Sc2AgSiN4 (P-6m2)

This crystal was built from Sc2AgGeN4 (P-6m2; itself a randomly generated crystal) by replacing Ge by Si.

Method
We optimised the atoms and lattice with plane-wave PBEsol in Quantum ESPRESSO, keeping the symmetry. For comparison we relaxed it with the machine-learned potential PET-MAD-S 1.6.

Computing times, on virtual CPUs of a shared server
Method | k-points | One run
PBEsol (Quantum ESPRESSO) | 12×12×4 | 1.8 min on 6 CPUs
PET-MAD-S 1.6 | n/a | under 1 s on 1 CPU
One run is the wall time to compute the 8-atom cell from scratch, at fixed geometry with those k-points, plus any analysis of its bands, orbitals and charges, which differs between methods.

A machine-learned potential finds that this structure, once disturbed, distorts and gains at least 143 meV per atom. The density of states is a broadened average over interpolated bands, and can be 20% or more from the value at the Fermi level itself. The orbitals' densities at the program's own Fermi level add up to more than the PBEsol density of states. Two such values in three are over 10% too low, and some by half.

Structure
The crystal is hexagonal (P-6m2). Its primitive cell in extended XYZ format, in Å:
8
Lattice="3.5355 0 0 -1.7678 3.0618 0 0 0 9.0362" pbc="T T T"
N 0 2.041 0
N 1.768 1.021 1.796
N 0 2.041 4.518
N 1.768 1.021 7.24
Sc 0 2.041 2.244
Sc 0 2.041 6.792
Si 1.768 1.021 0
Ag 1.768 1.021 4.518

Properties
Property | Method and value
Formation energy (eV/atom) | PBEsol gives −0.873, PET-MAD-S 1.6 gives −0.900
Volume per atom (Å³) | PBEsol gives 12.23, PET-MAD-S 1.6 gives 12.45
Density of states at E_F (states/eV per atom) | PBEsol gives 0.17

It has no band gap in PBEsol, and the states at the Fermi level are mainly N p and Ag d.

Stability
At 0 K, PET-MAD-S 1.6 finds it unstable against strain.